Relaxed structures from a DFT study of these cases:
- tetrakis(dimethylamido)hafnium adsorbed on a full inhibitor layer of butylphosphonic acid (bound by BuPO3H2 + H* → PC4H10O3* + H2; 5.1 per nm²) on Si(100)-(2×1), with one H on each dimer atom
- the reaction [C4H9O3P]H* + Hf(NMe2)4 → [C4H9O3P]Hf(NMe2)3* + HNMe2 (Hf(NMe2)4 = tetrakis(dimethylamido)hafnium) at a full inhibitor layer of butylphosphonic acid (bound by BuPO3H2 + H* → PC4H10O3* + H2; 5.1 per nm²) on Si(100)-(2×1), with one H on each dimer atom
- the reaction Si-H* + Hf(NMe2)4 → Si-NMe2* + HfH(NMe2)3 (Hf(NMe2)4 = tetrakis(dimethylamido)hafnium) at a full inhibitor layer of butylphosphonic acid (bound by BuPO3H2 + H* → PC4H10O3* + H2; 5.1 per nm²) on Si(100)-(2×1), with one H on each dimer atom
- the reaction Si-H* + Hf(NMe2)4 → Si-Hf(NMe2)3* + HNMe2 (Hf(NMe2)4 = tetrakis(dimethylamido)hafnium) at a full inhibitor layer of butylphosphonic acid (bound by BuPO3H2 + H* → PC4H10O3* + H2; 5.1 per nm²) on Si(100)-(2×1), with one H on each dimer atom
- tetrakis(dimethylamido)hafnium adsorbed on a full inhibitor layer of butylphosphonic acid (bound by BuPO3H2 + H* → PC4H10O3* + H2; 5.1 per nm²), less one molecule per cell, on Si(100)-(2×1), with one H on each dimer atom
- the reaction [C4H9O3P]H* + Hf(NMe2)4 → [C4H9O3P]Hf(NMe2)3* + HNMe2 (Hf(NMe2)4 = tetrakis(dimethylamido)hafnium) at a full inhibitor layer of butylphosphonic acid (bound by BuPO3H2 + H* → PC4H10O3* + H2; 5.1 per nm²), less one molecule per cell, on Si(100)-(2×1), with one H on each dimer atom
- the reaction Si-H* + Hf(NMe2)4 → Si-NMe2* + HfH(NMe2)3 (Hf(NMe2)4 = tetrakis(dimethylamido)hafnium) at a full inhibitor layer of butylphosphonic acid (bound by BuPO3H2 + H* → PC4H10O3* + H2; 5.1 per nm²), less one molecule per cell, on Si(100)-(2×1), with one H on each dimer atom
- the reaction Si-H* + Hf(NMe2)4 → Si-Hf(NMe2)3* + HNMe2 (Hf(NMe2)4 = tetrakis(dimethylamido)hafnium) at a full inhibitor layer of butylphosphonic acid (bound by BuPO3H2 + H* → PC4H10O3* + H2; 5.1 per nm²), less one molecule per cell, on Si(100)-(2×1), with one H on each dimer atom

They can include metastable forms and reference structures, such as a clean host or a free molecule. Learned potentials proposed many of the starting structures, and made any amorphous part.

A slab (C28H93HfN4O15P5Si56), relaxed in r2SCAN+rVV10 with the first 32 atoms held:
202
Lattice="10.8715 0 0 0 10.8715 0 0 0 35" pbc="T T F"
H 0.806 0.806 6.005
H 6.239 0.804 6
H 1.912 1.912 6.005
H 7.35 1.914 6
H 3.524 3.524 6.005
H 8.957 3.522 6
H 4.63 4.63 6.005
H 10.068 4.632 6
H 0.804 6.239 6
H 6.242 6.242 6.005
H 7.348 7.348 6.005
H 1.914 7.35 6
H 3.522 8.957 6
H 8.959 8.959 6.005
H 4.632 10.068 6
H 10.066 10.066 6.005
Si 0 0 6.928
Si 5.436 0 6.928
Si 2.718 2.718 6.928
Si 8.154 2.718 6.928
Si 0 5.436 6.928
Si 5.436 5.436 6.928
Si 2.718 8.154 6.928
Si 8.154 8.154 6.928
Si 4.077 1.359 8.287
Si 9.513 1.359 8.287
Si 1.359 4.077 8.287
Si 6.795 4.077 8.287
Si 4.077 6.795 8.287
Si 9.513 6.795 8.287
Si 1.359 9.513 8.287
Si 6.795 9.513 8.287
Si 8.133 0.025 9.645
Si 5.454 2.707 9.644
Si 10.843 2.738 9.641
Si 8.165 5.413 9.646
Si 2.707 5.457 9.649
Si 0.029 8.126 9.633
Si 5.413 8.174 9.647
Si 2.742 10.847 9.64
Si 1.363 1.362 10.909
Si 4.093 4.091 10.947
Si 6.779 6.784 10.936
Si 9.528 9.509 10.906
Si 6.787 1.371 11.072
Si 9.491 4.064 11.075
Si 1.367 6.799 11.073
Si 4.079 9.516 11.081
Si 2.718 2.72 12.232
Si 8.162 8.149 12.212
Si 0.021 10.861 12.226
Si 5.441 5.442 12.316
Si -0.001 5.421 12.437
Si 5.426 0.026 12.469
Si 8.129 2.714 12.496
Si 2.724 8.159 12.483
Si 9.567 1.255 13.684
Si 4.003 1.452 13.734
Si 1.398 3.997 13.694
Si 9.469 6.848 13.678
Si 6.87 9.464 13.674
Si 1.318 9.591 13.736
Si 6.719 4.123 13.819
Si 4.101 6.735 13.791
Si 2.195 0.558 14.945
Si 0.447 2.214 14.89
Si 7.657 6.002 14.901
Si 5.959 7.688 14.882
Si 10.422 8.596 14.908
Si 8.731 10.271 14.866
Si 4.88 3.232 15
Si 3.144 4.918 14.973
H 10.868 2.591 16.249
H 10.739 8.263 16.327
O 7.878 2.084 16.425
H 5.174 2.843 16.397
O 2.671 0.244 16.511
O 2.632 5.328 16.519
O 8.072 5.97 16.54
O 5.818 8.147 16.486
O 8.445 10.533 16.487
O 0.177 5.345 16.852
O 6.071 0.404 17.037
H 8.402 2.755 16.956
P 7.5 0.744 17.164
H 10.311 4.738 17.151
O 3.455 8.208 17.291
P 1.526 4.988 17.582
P 4.891 7.811 17.707
O 9 3.969 17.768
P 7.966 5.063 17.812
H 3.562 2.425 17.946
O 6.539 4.467 17.896
H 2.993 8.943 17.874
P 2.384 0.425 18.049
H 5.827 5.227 17.959
H 1.064 2.111 18.137
O 1.552 3.585 18.066
O 4.987 6.368 18.094
O 0.985 1.107 18.223
H 4.599 1.123 18.463
C 3.619 1.576 18.631
H 1.528 7.139 18.589
O 2.393 9.948 18.695
C 8.177 0.772 18.823
H 9.189 1.189 18.763
H 5.177 9.898 18.783
C 1.826 6.139 18.916
H 2.915 6.162 19.02
H 6.548 8.847 19.038
C 5.453 8.873 19.036
H 9.216 6.578 19.142
H 7.505 6.993 19.075
H 8.297 10.591 19.098
C 8.205 6.163 19.199
H 7.165 2.529 19.549
H 3.868 4.123 19.627
H 6.349 1.023 19.926
C 7.336 1.495 19.863
C 3.419 2.074 20.065
H 5.26 3.19 20.11
H 10.256 10.012 20.071
H 0.105 5.927 20.231
H 2.36 2.275 20.251
C 4.203 3.355 20.332
C 1.191 5.782 20.263
H 3.79 8.427 20.321
C 4.882 8.431 20.38
H 1.351 4.721 20.485
H 6.945 4.996 20.496
C 7.947 5.441 20.524
H 8.653 4.61 20.636
H 5.185 7.396 20.583
H 1.368 0.312 20.803
H 3.719 1.298 20.779
H 10.705 8.466 20.79
H 1.756 7.697 21.028
C 10.235 9.437 21.008
C 8 1.477 21.234
H 8.949 2.019 21.173
H 9.191 9.246 21.273
H 2.865 6.416 21.439
C 1.8 6.655 21.359
H 4.934 10.341 21.359
H 8.26 0.447 21.498
C 5.304 9.325 21.538
H 2.033 9.691 21.466
H 7.354 7.205 21.6
H 6.399 9.404 21.567
C 8.049 6.367 21.729
C 1.381 10.544 21.692
H 0.321 2.251 21.83
C 4.039 3.85 21.761
H 9.05 6.808 21.759
H 4.624 4.757 21.94
H 2.996 4.085 21.978
H 6.808 3.084 22.065
N 0.035 10.147 22.068
C 7.125 2.073 22.323
H 1.864 0.242 22.5
H 6.222 1.472 22.47
H 4.365 3.097 22.484
H 10.37 3.642 22.555
C 1.141 6.532 22.723
H 0.075 6.773 22.67
C 0.215 2.828 22.751
H 3.687 8.759 22.869
C 4.779 8.808 22.871
H 1.186 3.302 22.963
H 6.735 5.251 23.046
C 7.755 5.643 23.035
H 1.229 5.52 23.124
H 5.155 7.8 23.074
H 8.431 4.795 23.171
H 7.658 2.12 23.275
H 1.594 7.219 23.441
H 7.52 8.674 23.726
H 5.082 9.448 23.701
N 10.665 1.985 23.841
H 9.254 8.363 23.825
H 7.867 6.3 23.898
Hf 10.487 10.839 23.925
C 8.41 8.833 24.353
N 8.668 10.237 24.586
H 6.656 10.869 24.747
H 2.34 0.976 24.848
H 9.718 3.472 25.023
C 10.52 2.721 25.08
H 3.19 10.314 25.12
N 1.071 10.22 25.237
C 7.602 0.016 25.308
H 8.26 8.275 25.291
C 2.323 0.049 25.428
H 0.575 3.249 25.353
H 7.85 1.063 25.496
H 1.833 8.323 25.8
H 10.28 2.043 25.909
H 0.071 8.485 25.877
C 1.013 9.019 26.039
H 7.418 10.403 26.278
H 2.48 0.319 26.484
H 1.084 9.24 27.115

A slab (C28H93HfN4O15P5Si56), relaxed in r2SCAN+rVV10 with the first 32 atoms held:
202
Lattice="10.8715 0 0 0 10.8715 0 0 0 35" pbc="T T F"
H 0.806 0.806 6.005
H 6.239 0.804 6
H 1.912 1.912 6.005
H 7.35 1.914 6
H 3.524 3.524 6.005
H 8.957 3.522 6
H 4.63 4.63 6.005
H 10.068 4.632 6
H 0.804 6.239 6
H 6.242 6.242 6.005
H 7.348 7.348 6.005
H 1.914 7.35 6
H 3.522 8.957 6
H 8.959 8.959 6.005
H 4.632 10.068 6
H 10.066 10.066 6.005
Si 0 0 6.928
Si 5.436 0 6.928
Si 2.718 2.718 6.928
Si 8.154 2.718 6.928
Si 0 5.436 6.928
Si 5.436 5.436 6.928
Si 2.718 8.154 6.928
Si 8.154 8.154 6.928
Si 4.077 1.359 8.287
Si 9.513 1.359 8.287
Si 1.359 4.077 8.287
Si 6.795 4.077 8.287
Si 4.077 6.795 8.287
Si 9.513 6.795 8.287
Si 1.359 9.513 8.287
Si 6.795 9.513 8.287
Si 8.134 0.015 9.647
Si 5.455 2.701 9.643
Si 10.847 2.741 9.644
Si 8.169 5.418 9.643
Si 2.697 5.457 9.644
Si 0.024 8.125 9.636
Si 5.415 8.181 9.649
Si 2.744 10.85 9.638
Si 1.364 1.357 10.911
Si 4.077 4.081 10.929
Si 6.795 6.801 10.932
Si 9.517 9.493 10.92
Si 6.789 1.358 11.071
Si 9.496 4.075 11.075
Si 1.359 6.795 11.075
Si 4.086 9.531 11.084
Si 2.725 2.704 12.239
Si 0.012 10.856 12.218
Si 5.435 5.446 12.254
Si 8.161 8.147 12.265
Si 5.438 0.025 12.497
Si 8.139 2.707 12.473
Si 10.863 5.429 12.46
Si 2.717 8.171 12.461
Si 9.583 1.265 13.679
Si 1.401 3.989 13.687
Si 6.699 4.12 13.734
Si 4.13 6.762 13.724
Si 9.465 6.844 13.749
Si 6.885 9.482 13.738
Si 1.307 9.591 13.725
Si 4.02 1.457 13.763
Si 2.215 0.53 14.944
Si 0.465 2.204 14.907
Si 3.182 4.952 14.873
Si 7.616 5.933 14.895
Si 5.963 7.677 14.896
Si 10.42 8.628 14.95
Si 8.736 10.331 14.935
Si 4.89 3.273 14.988
H 10.818 2.554 16.248
H 5.181 3.043 16.423
O 2.675 5.456 16.389
H 10.801 8.302 16.356
O 2.728 0.105 16.48
O 7.889 2.321 16.537
O 7.847 5.561 16.5
O 5.749 8.121 16.506
O 8.46 10.735 16.546
O 6.028 0.594 16.555
O 0.313 5.146 16.901
P 7.377 0.914 17.057
H 8.462 2.855 17.142
O 3.38 7.994 17.325
H 10.431 4.649 17.369
P 1.74 4.81 17.453
O 1.995 3.352 17.633
P 4.826 7.604 17.672
O 4.972 6.124 17.861
H 2.866 8.733 17.877
P 2.365 0.206 18.004
H 1.289 2.041 17.961
P 8.197 5.293 17.994
O 9.179 4.155 18.1
H 9.868 6.946 18.1
H 8.266 7.647 18.097
O 1.074 1.064 18.15
H 3.845 2.024 18.222
H 6.042 5.469 18.386
C 8.876 6.859 18.557
O 2.154 9.71 18.58
H 4.615 0.523 18.681
C 7.584 0.931 18.84
C 3.696 1.102 18.789
O 6.902 4.956 18.755
H 9.621 0.224 18.95
H 9.483 1.959 18.865
H 1.634 6.724 18.854
H 5.277 9.579 18.881
C 1.976 5.693 18.989
C 5.381 8.516 19.109
H 7.131 0.015 19.235
H 6.975 1.771 19.198
H 3.053 5.728 19.17
H 6.451 8.317 19.231
C 9.032 1.07 19.309
H 0.19 4.866 19.907
H 10.596 8.448 19.97
H 9.02 9.198 19.956
C 1.252 5.002 20.145
C 8.955 7.056 20.068
C 3.354 1.416 20.245
H 3.543 8.319 20.217
H 2.405 1.958 20.273
H 4.68 3.107 20.301
H 1.662 3.994 20.267
C 4.611 8.14 20.374
C 9.598 8.392 20.422
H 9.529 6.243 20.523
H 7.951 6.994 20.505
H 4.73 7.066 20.567
H 3.186 0.488 20.805
C 9.14 1.179 20.824
H 0.12 2.285 20.839
H 0.34 0.543 20.944
C 4.417 2.255 20.94
H 5.335 1.665 21.053
H 8.531 2.018 21.173
H 8.716 0.28 21.287
C 10.58 1.372 21.276
H 1.055 6.8 21.306
H 8.074 4.554 21.425
H 5.022 9.998 21.377
H 6.355 4.95 21.486
C 1.394 5.769 21.454
C 5.073 8.925 21.595
H 2.458 5.839 21.714
H 6.89 3.291 21.777
H 6.129 8.704 21.795
C 9.69 8.625 21.924
C 7.138 4.338 21.961
H 10.231 9.545 22.15
H 3.065 3.4 22.178
C 3.94 2.755 22.296
H 10.657 1.455 22.362
H 10.426 5.058 22.371
H 10.212 7.803 22.419
H 8.697 8.702 22.376
C 0.623 5.124 22.599
H 3.18 8.861 22.639
H 7.015 0.192 22.748
H 4.705 3.333 22.82
H 0.974 4.106 22.787
C 4.227 8.604 22.819
H 3.644 1.925 22.945
H 4.268 7.536 23.052
H 8.436 6.341 23.171
H 6.693 6.644 23.229
N 7.24 4.603 23.377
H 0.731 5.691 23.526
H 5.732 1.103 23.559
C 7.496 6.005 23.633
C 6.661 0.548 23.727
H 4.563 9.151 23.702
H 9.305 0.205 23.798
H 6.409 10.528 24.324
N 7.646 1.372 24.395
C 8.84 0.617 24.705
H 7.568 6.202 24.708
H 9.89 3.844 24.76
Hf 7.177 3.284 24.934
H 3.412 3.992 24.987
H 4.704 5.203 24.952
H 9.579 1.246 25.207
H 8.619 10.637 25.368
C 4.296 4.368 25.527
N 5.294 3.337 25.704
C 9.835 4.116 25.823
H 3.891 1.767 25.938
H 10.164 5.164 25.9
N 8.492 3.93 26.336
C 4.769 2.205 26.44
H 10.574 3.498 26.355
H 5.524 1.418 26.535
H 3.943 4.76 26.492
H 4.454 2.488 27.455
C 8.37 4.319 27.72
H 8.634 5.377 27.87
H 7.344 4.175 28.063
H 9.033 3.727 28.369

A slab (C20H69O15P5Si56), relaxed in r2SCAN+rVV10 with the first 32 atoms held:
165
Lattice="10.8715 0 0 0 10.8715 0 0 0 32.5" pbc="T T F"
H 0.806 0.806 6.005
H 6.239 0.804 6
H 1.912 1.912 6.005
H 7.35 1.914 6
H 3.524 3.524 6.005
H 8.957 3.522 6
H 4.63 4.63 6.005
H 10.068 4.632 6
H 0.804 6.239 6
H 6.242 6.242 6.005
H 7.348 7.348 6.005
H 1.914 7.35 6
H 3.522 8.957 6
H 8.959 8.959 6.005
H 4.632 10.068 6
H 10.066 10.066 6.005
Si 0 0 6.928
Si 5.436 0 6.928
Si 2.718 2.718 6.928
Si 8.154 2.718 6.928
Si 0 5.436 6.928
Si 5.436 5.436 6.928
Si 2.718 8.154 6.928
Si 8.154 8.154 6.928
Si 4.077 1.359 8.287
Si 9.513 1.359 8.287
Si 1.359 4.077 8.287
Si 6.795 4.077 8.287
Si 4.077 6.795 8.287
Si 9.513 6.795 8.287
Si 1.359 9.513 8.287
Si 6.795 9.513 8.287
Si 8.135 0.016 9.649
Si 5.455 2.7 9.643
Si 10.847 2.739 9.645
Si 8.17 5.417 9.641
Si 2.699 5.457 9.645
Si 0.024 8.125 9.636
Si 5.414 8.181 9.648
Si 2.744 10.851 9.638
Si 1.367 1.357 10.914
Si 4.078 4.08 10.932
Si 6.796 6.799 10.927
Si 9.52 9.495 10.921
Si 6.787 1.358 11.073
Si 9.495 4.072 11.074
Si 1.358 6.796 11.074
Si 4.085 9.534 11.084
Si 2.725 2.705 12.244
Si 0.019 10.852 12.224
Si 5.443 5.442 12.253
Si 8.159 8.147 12.258
Si 5.436 0.027 12.501
Si 8.138 2.706 12.476
Si 10.862 5.428 12.456
Si 2.715 8.176 12.46
Si 9.583 1.261 13.677
Si 1.397 3.992 13.69
Si 6.701 4.117 13.744
Si 4.131 6.762 13.709
Si 9.462 6.842 13.738
Si 6.88 9.475 13.734
Si 1.312 9.59 13.741
Si 4.017 1.458 13.772
Si 0.459 2.206 14.909
Si 3.179 4.965 14.867
Si 7.62 5.937 14.895
Si 5.955 7.67 14.893
Si 10.417 8.617 14.949
Si 8.737 10.318 14.922
Si 2.21 0.538 14.961
Si 4.884 3.28 14.994
H 10.813 2.548 16.252
H 5.177 3.055 16.43
O 2.676 5.511 16.375
H 10.774 8.285 16.361
O 2.71 0.145 16.509
O 6.033 0.596 16.509
O 7.91 2.306 16.469
O 7.88 5.626 16.512
O 5.728 8.107 16.5
O 8.458 10.719 16.534
O 0.305 5.178 16.874
P 7.381 0.917 17.014
H 8.479 2.845 17.078
H 10.436 4.648 17.315
P 1.736 4.848 17.427
O 3.377 8.03 17.381
O 2.001 3.387 17.577
P 4.831 7.645 17.707
H 2.882 8.781 17.931
P 2.384 0.266 18.04
H 1.303 2.094 17.983
O 9.174 4.094 18.038
P 8.187 5.231 17.986
O 4.975 6.178 17.967
O 1.096 1.126 18.214
H 3.809 2.123 18.233
H 8.255 7.57 18.238
H 9.852 6.867 18.314
H 6.041 5.415 18.395
H 4.662 0.637 18.565
O 2.191 9.777 18.636
O 6.873 4.827 18.684
C 8.83 6.754 18.692
C 7.565 0.971 18.796
C 3.736 1.176 18.772
H 9.556 1.81 18.845
H 5.318 9.681 18.78
H 1.58 6.728 18.871
H 9.518 0.073 19.004
C 1.95 5.704 18.98
H 7.03 1.875 19.11
C 5.434 8.634 19.071
H 7.021 0.117 19.211
H 3.026 5.764 19.162
H 6.511 8.446 19.15
C 9.004 0.989 19.307
H 0.183 4.815 19.879
C 1.245 4.958 20.115
H 1.671 3.953 20.195
C 8.791 6.855 20.214
C 3.51 1.423 20.264
H 4.698 3.214 20.304
H 10.338 8.352 20.283
H 3.674 8.581 20.312
H 8.716 9.001 20.29
H 2.541 1.916 20.403
C 4.739 8.343 20.398
H 7.762 6.722 20.569
H 4.81 7.272 20.621
H 9.372 6.039 20.658
C 9.336 8.194 20.7
H 3.439 0.469 20.799
C 9.065 1.145 20.821
H 5.564 1.779 20.805
H 0.178 1.994 20.911
C 4.599 2.29 20.886
H 0.154 0.241 21.04
H 8.562 2.078 21.106
H 8.498 0.334 21.296
C 10.498 1.152 21.336
H 5.336 10.207 21.293
H 0.981 6.688 21.369
C 1.385 5.672 21.453
C 5.349 9.14 21.546
H 2.45 5.789 21.685
H 6.406 8.868 21.65
C 9.381 8.298 22.218
C 4.315 2.614 22.345
H 10.537 1.237 22.424
H 3.364 3.143 22.448
H 10.488 4.82 22.383
H 9.775 9.263 22.539
C 0.688 4.922 22.58
H 10.016 7.518 22.644
H 1.091 3.912 22.687
H 8.385 8.18 22.652
H 5.095 3.243 22.776
H 3.569 9.211 22.775
H 4.25 1.702 22.943
C 4.617 8.911 22.86
H 4.636 7.854 23.138
H 0.804 5.431 23.539
H 5.063 9.48 23.676

A slab (C20H69O15P5Si56), relaxed in r2SCAN+rVV10 with the first 32 atoms held:
165
Lattice="10.8715 0 0 0 10.8715 0 0 0 32.5" pbc="T T F"
H 0.806 0.806 6.005
H 6.239 0.804 6
H 1.912 1.912 6.005
H 7.35 1.914 6
H 3.524 3.524 6.005
H 8.957 3.522 6
H 4.63 4.63 6.005
H 10.068 4.632 6
H 0.804 6.239 6
H 6.242 6.242 6.005
H 7.348 7.348 6.005
H 1.914 7.35 6
H 3.522 8.957 6
H 8.959 8.959 6.005
H 4.632 10.068 6
H 10.066 10.066 6.005
Si 0 0 6.928
Si 5.436 0 6.928
Si 2.718 2.718 6.928
Si 8.154 2.718 6.928
Si 0 5.436 6.928
Si 5.436 5.436 6.928
Si 2.718 8.154 6.928
Si 8.154 8.154 6.928
Si 4.077 1.359 8.287
Si 9.513 1.359 8.287
Si 1.359 4.077 8.287
Si 6.795 4.077 8.287
Si 4.077 6.795 8.287
Si 9.513 6.795 8.287
Si 1.359 9.513 8.287
Si 6.795 9.513 8.287
Si 8.133 0.023 9.646
Si 5.454 2.703 9.645
Si 10.846 2.738 9.644
Si 8.168 5.415 9.645
Si 2.703 5.458 9.647
Si 0.026 8.127 9.637
Si 5.411 8.177 9.649
Si 2.741 10.849 9.642
Si 1.363 1.359 10.917
Si 4.087 4.089 10.938
Si 6.785 6.793 10.932
Si 9.524 9.509 10.913
Si 6.785 1.361 11.074
Si 9.495 4.067 11.074
Si 1.367 6.801 11.074
Si 4.078 9.52 11.086
Si 2.721 2.719 12.236
Si 8.155 8.159 12.229
Si 0.018 10.856 12.234
Si 5.443 5.441 12.289
Si 0.001 5.427 12.439
Si 5.426 0.02 12.487
Si 8.133 2.706 12.481
Si 2.719 8.165 12.485
Si 9.568 1.259 13.686
Si 4.002 1.454 13.747
Si 1.402 4.001 13.694
Si 9.465 6.853 13.682
Si 6.866 9.463 13.717
Si 6.709 4.108 13.778
Si 4.121 6.743 13.764
Si 1.309 9.588 13.755
Si 0.445 2.222 14.892
Si 3.172 4.932 14.933
Si 7.654 5.959 14.871
Si 5.966 7.66 14.912
Si 10.402 8.604 14.93
Si 8.72 10.302 14.908
Si 2.195 0.557 14.959
Si 4.89 3.237 15.008
H 10.818 2.616 16.226
H 10.73 8.254 16.342
H 5.202 2.893 16.417
O 2.708 0.247 16.52
O 7.962 2.184 16.544
O 2.685 5.424 16.461
O 8.104 5.793 16.469
O 5.805 8.071 16.531
O 8.45 10.605 16.525
O 0.264 5.266 16.879
H 8.484 2.835 17.092
O 6.151 0.538 17.266
P 7.594 0.836 17.285
H 10.394 4.709 17.267
O 3.426 8.146 17.279
P 1.655 4.904 17.519
P 4.847 7.767 17.745
O 1.799 3.453 17.817
H 2.853 8.829 17.833
P 8.103 5.178 17.905
P 2.239 0.29 18.025
H 1.082 2.072 17.989
O 9.114 4.064 17.987
O 0.893 1.085 18.1
H 5.93 5.375 18.214
O 4.944 6.334 18.17
H 3.625 2.159 18.294
O 6.7 4.65 18.26
H 8.044 7.458 18.492
O 2.056 9.77 18.541
H 9.38 1.31 18.748
H 1.586 6.929 18.748
H 5.346 9.882 18.658
H 9.604 6.746 18.834
H 4.416 0.717 18.869
C 8.383 0.885 18.895
C 3.468 1.256 18.887
C 8.526 6.582 18.937
C 1.887 5.903 18.98
C 5.401 8.861 19.044
H 2.962 5.922 19.178
H 6.468 8.658 19.188
H 8.539 10.721 19.214
H 7.145 2.567 19.475
C 7.586 1.676 19.931
H 0.05 5.289 19.966
C 1.123 5.35 20.184
H 3.573 8.827 20.196
H 6.748 1.062 20.276
C 3.031 1.628 20.304
H 2.019 2.045 20.283
H 3.953 3.563 20.329
H 1.446 4.323 20.378
H 7.025 6.283 20.446
C 8.112 6.414 20.397
C 4.645 8.674 20.359
H 9.239 2.76 20.749
H 4.766 7.642 20.71
H 8.547 5.494 20.805
H 8.156 8.524 20.798
H 2.978 0.73 20.93
H 5.002 2.276 20.87
C 3.975 2.646 20.931
C 8.443 2.1 21.117
H 5.011 10.666 21.072
H 1.071 7.239 21.212
C 8.523 7.6 21.26
H 9.614 7.684 21.269
C 1.342 6.199 21.431
C 5.127 9.64 21.436
H 8.945 1.224 21.543
H 6.2 9.499 21.604
H 2.411 6.214 21.67
H 7.099 3.668 21.775
C 7.631 2.809 22.193
C 3.624 2.954 22.378
H 10.354 5.64 22.39
H 2.601 3.33 22.46
H 6.881 2.14 22.624
C 0.548 5.688 22.624
H 3.3 9.65 22.599
H 6.899 7.452 22.685
C 7.991 7.49 22.682
C 4.369 9.472 22.744
H 4.291 3.704 22.806
H 0.863 4.681 22.905
H 3.691 2.054 22.995
H 8.264 3.168 23.007
H 4.479 8.456 23.134
H 8.352 6.582 23.168
H 8.296 8.341 23.294
H 0.668 6.33 23.499
H 4.724 10.164 23.509
